Relaxed surfaces of CsCe12O24 (P-3m1)

Miller indices refer to the conventional cell with roughly a = 3.8 Å, c = 41.4 Å. A slab's termination, or an adsorbate's site, needn't be the most stable one. Unless it was free, the lattice is the bulk crystal's, which may come from another functional.

A (0001) slab (24 Ce, 2 Cs and 48 O atoms, net moment 1.3 μB), relaxed in r2SCAN:
74
Lattice="3.8285 0 0 0 6.6312 0 0 0 57.778" pbc="T T F"
Cs 0 0.1 8.425
O 1.914 5.686 10.384
O 0 2.101 10.546
Ce 0 4.411 11.527
Ce 1.914 1.118 11.589
O 1.914 3.361 12.234
O 0 6.593 12.313
O 1.914 1.13 13.86
O 0 4.396 13.866
Ce 1.914 3.324 14.697
Ce 0 6.625 14.695
O 0 2.202 15.473
O 1.914 5.535 15.453
O 1.914 3.324 17.038
O 0 6.624 17.045
Ce 0 2.211 17.846
Ce 1.914 5.527 17.852
O 1.914 1.108 18.624
O 0 4.418 18.632
O 0 2.209 20.205
O 1.914 5.528 20.204
Ce 1.914 1.106 21.003
Ce 0 4.421 21.003
O 0 -0.001 21.788
O 1.914 3.317 21.786
O 1.914 1.106 23.362
O 0 4.42 23.363
Ce 0 0 24.157
Ce 1.914 3.316 24.158
O 0 2.21 24.945
O 1.914 5.526 24.944
O 0 0 26.52
O 1.914 3.316 26.52
Ce 0 2.21 27.312
Ce 1.914 5.526 27.312
O 1.914 1.105 28.101
O 0 4.421 28.101
O 0 2.21 29.677
O 1.914 5.526 29.677
Ce 1.914 1.105 30.466
Ce 0 4.421 30.466
O 0 0 31.258
O 1.914 3.316 31.258
O 1.914 1.105 32.833
O 0 4.42 32.834
Ce 0 0 33.62
Ce 1.914 3.315 33.621
O 0 2.21 34.416
O 1.914 5.526 34.415
O 1.914 3.316 35.99
O 0 6.63 35.992
Ce 0 2.21 36.775
Ce 1.914 5.526 36.775
O 1.914 1.107 37.573
O 0 4.419 37.574
O 1.914 5.528 39.146
O 0 2.207 39.154
Ce 1.914 1.105 39.932
Ce 0 4.42 39.926
O 1.914 3.323 40.733
O 0 6.623 40.74
O 1.914 1.114 42.305
O 0 4.412 42.325
Ce 1.914 3.322 43.083
Ce 0 6.623 43.081
O 0 2.186 43.918
O 1.914 5.551 43.912
O 1.914 3.353 45.465
O 0 6.586 45.544
Ce 0 2.198 46.189
Ce 1.914 5.536 46.251
O 1.914 1.215 47.232
O 0 4.261 47.394
Cs 1.914 3.215 49.353

A (01-13) slab (48 Ce, 4 Cs and 96 O atoms, net moment 3.5 μB), relaxed in r2SCAN with the first 74 atoms held:
148
Lattice="3.8285 0 0 -1.9143 42.5762 0 0 0 31.3935" pbc="T T F"
Ce 0 7.874 12.565
O 1.914 31.405 12.595
O 0 16.822 12.689
Ce 1.914 40.331 12.723
Ce 1.914 11.197 12.903
O 0 34.735 12.931
O 1.914 20.148 13.026
O 0 5.519 13.131
Ce 0 14.523 13.241
O 1.914 38.09 13.262
O 0 23.474 13.364
O 1.914 8.888 13.458
O 0 41.696 13.532
Ce 1.914 17.849 13.578
O 1.914 26.8 13.701
O 0 12.222 13.794
Ce 0 21.174 13.916
O 0 30.126 14.039
Cs 0 1.549 14.085
O 1.914 15.549 14.131
Ce 1.914 24.5 14.254
O 1.914 33.453 14.376
O 0 18.875 14.469
O 1.914 3.979 14.638
Ce 0 27.826 14.591
O 0 36.787 14.711
O 1.914 22.201 14.806
O 0 7.584 14.908
Ce 1.914 31.152 14.929
O 1.914 40.156 15.039
O 0 25.527 15.144
O 1.914 10.939 15.239
Ce 0 34.477 15.266
Ce 0 5.343 15.447
O 1.914 28.853 15.481
O 0 14.27 15.575
Ce 1.914 37.801 15.604
Ce 1.914 8.649 15.789
O 0 32.179 15.818
O 1.914 17.597 15.912
Ce 0 41.106 15.947
Ce 0 11.972 16.127
O 0 20.923 16.25
O 1.914 35.51 16.155
O 1.914 6.293 16.355
Ce 1.914 15.297 16.465
O 0 38.865 16.485
O 1.914 24.249 16.587
O 0 9.662 16.682
Ce 0 18.623 16.802
O 1.914 42.47 16.756
O 0 27.575 16.925
O 1.914 12.996 17.018
Ce 1.914 21.949 17.14
Cs 1.914 2.324 17.309
O 1.914 30.901 17.262
O 0 16.323 17.355
Ce 0 25.275 17.477
O 0 34.228 17.6
O 1.914 19.649 17.692
Ce 1.914 28.601 17.815
O 0 4.753 17.862
O 1.914 37.562 17.935
O 0 22.975 18.03
O 1.914 8.359 18.132
Ce 0 31.926 18.153
O 0 40.93 18.262
O 1.914 26.301 18.367
O 0 11.714 18.462
Ce 1.914 35.252 18.49
Ce 1.914 6.118 18.67
O 0 29.627 18.705
O 1.914 15.045 18.799
Ce 0 38.575 18.828
O 0 6.133 8.431
O 1.914 2.88 8.526
O 1.914 9.432 8.802
Ce 0 4.008 9.049
O 0 12.733 9.151
Ce 1.914 7.222 9.356
O 1.914 16.051 9.497
Ce 0 10.486 9.697
O 0 19.369 9.842
O 1.914 4.997 10.001
Ce 1.914 13.775 10.033
O 0 8.156 10.248
O 1.914 22.693 10.181
Cs 1.914 0.861 10.343
Ce 0 17.079 10.375
O 0 26.019 10.518
O 1.914 11.467 10.585
Ce 1.914 20.394 10.714
O 1.914 29.343 10.849
O 0 14.783 10.926
Ce 0 23.713 11.051
O 0 32.68 11.176
O 0 3.231 11.283
O 1.914 18.097 11.269
Ce 1.914 27.034 11.388
O 1.914 36.014 11.503
O 0 21.42 11.606
O 1.914 6.89 11.712
Ce 0 30.355 11.717
O 0 39.526 11.774
O 1.914 24.745 11.943
O 0 10.184 11.991
Ce 1.914 33.673 12.048
Ce 1.914 4.607 12.231
O 1.914 13.502 12.327
O 0 28.073 12.279
Ce 0 36.979 12.381
Ce 0 9.47 19.013
O 0 18.376 19.114
O 1.914 32.947 19.066
Ce 1.914 41.842 19.163
Ce 1.914 12.776 19.345
O 0 36.265 19.403
O 1.914 21.704 19.45
O 0 6.924 19.619
Ce 0 16.094 19.676
O 1.914 39.559 19.681
O 0 25.029 19.787
O 1.914 10.436 19.89
Ce 1.914 19.415 20.006
O 1.914 0.642 20.11
O 1.914 28.352 20.125
O 0 13.77 20.217
Ce 0 22.736 20.342
O 1.914 17.106 20.545
O 0 31.666 20.468
Ce 1.914 26.055 20.679
O 1.914 34.982 20.808
O 0 20.43 20.875
Ce 0 29.37 21.018
Cs 0 3.012 21.051
O 0 38.293 21.145
O 1.914 23.757 21.213
Ce 1.914 32.674 21.36
O 1.914 41.452 21.392
O 0 27.08 21.552
Ce 0 35.964 21.697
O 1.914 30.399 21.897
Ce 1.914 39.227 22.037
O 0 33.716 22.242
Ce 0 42.442 22.345
O 1.914 37.017 22.592
O 0 0.993 22.867
O 0 40.317 22.963
